Relaxed crystal structures

Na2MnSnS4 (I-4), relaxed in r2SCAN:
{"group": "I-4", "cell": {"a": 6.443, "c": 9.793}, "sites": [["Na", "2a", 0, 0, 0], ["Na", "2c", 0, 0.5, 0.25], ["Mn", "2b", 0, 0, 0.5], ["Sn", "2d", 0, 0.5, 0.75], ["S", "8g", 0.2016, 0.2563, 0.6196]]}

Cu2FeSnS4 (I-42m), relaxed in r2SCAN:
{"group": "I-42m", "cell": {"a": 5.447, "c": 10.627}, "sites": [["Fe", "2a", 0, 0, 0], ["Sn", "2b", 0, 0, 0.5], ["Cu", "4d", 0, 0.5, 0.25], ["S", "8i", 0.7609, 0.7609, 0.8679]]}

Fe2SnS4 (I4), relaxed in r2SCAN:
{"group": "I4", "cell": {"a": 7.561, "c": 5.568}, "sites": [["Sn", "2a", 0, 0, 0.22], ["Fe", "4b", 0, 0.5, 0.2809], ["S", "8c", 0.3152, 0.1386, 0.0305]]}

Fe2Sn3S6 (P31m), relaxed in r2SCAN:
{"group": "P31m", "cell": {"a": 6.746, "c": 6.699}, "sites": [["Fe", "2b", "1/3", "2/3", 0.112], ["Sn", "3c", 0.6953, 0, 0.653], ["S", "3c", 0.3924, 0, -0.0117], ["S", "2b", "1/3", "2/3", 0.4555], ["S", "1a", 0, 0, 0.3999]]}

Cu3FeSnS5 (Cm), relaxed in r2SCAN:
{"group": "Im", "cell": {"a": 18.879, "b": 3.822, "c": 5.328, "beta": 89.91}, "sites": [["Fe", "2a", 0, 0, 0], ["Sn", "2a", 0.2083, 0, -0.0307], ["Cu", "2a", 0.411, 0, 0.0029], ["Cu", "2a", 0.6021, 0, -0.0142], ["Cu", "2a", 0.8162, 0, -0.0051], ["S", "2a", 0.506, 0, 0.7308], ["S", "2a", 0.7088, 0, 0.772], ["S", "2a", 0.91, 0, 0.7327], ["S", "2a", 0.0987, 0, 0.7261], ["S", "2a", 0.3154, 0, 0.7275]]}

MgFe2SnS6 (P-3m1), relaxed in r2SCAN:
{"group": "P-3m1", "cell": {"a": 3.705, "c": 18.428}, "sites": [["Mg", "1a", 0, 0, 0], ["Sn", "1b", 0, 0, 0.5], ["Fe", "2d", "1/3", "2/3", 0.1946], ["S", "2d", "1/3", "2/3", 0.0762], ["S", "2d", "2/3", "1/3", 0.2394], ["S", "2d", "1/3", "2/3", 0.4213]]}

MnFe2SnS6 (P-3m1), relaxed in r2SCAN:
{"group": "P-3m1", "cell": {"a": 3.663, "c": 18.432}, "sites": [["Mn", "1a", 0, 0, 0], ["Sn", "1b", 0, 0, 0.5], ["Fe", "2d", "1/3", "2/3", 0.1921], ["S", "2d", "1/3", "2/3", 0.0721], ["S", "2d", "2/3", "1/3", 0.2375], ["S", "2d", "1/3", "2/3", 0.4205]]}

NiFe2SnS6 (P-3m1), relaxed in r2SCAN:
{"group": "P-3m1", "cell": {"a": 3.624, "c": 18.216}, "sites": [["Ni", "1a", 0, 0, 0], ["Sn", "1b", 0, 0, 0.5], ["Fe", "2d", "1/3", "2/3", 0.1855], ["S", "2d", "1/3", "2/3", 0.0644], ["S", "2d", "2/3", "1/3", 0.2329], ["S", "2d", "1/3", "2/3", 0.4188]]}
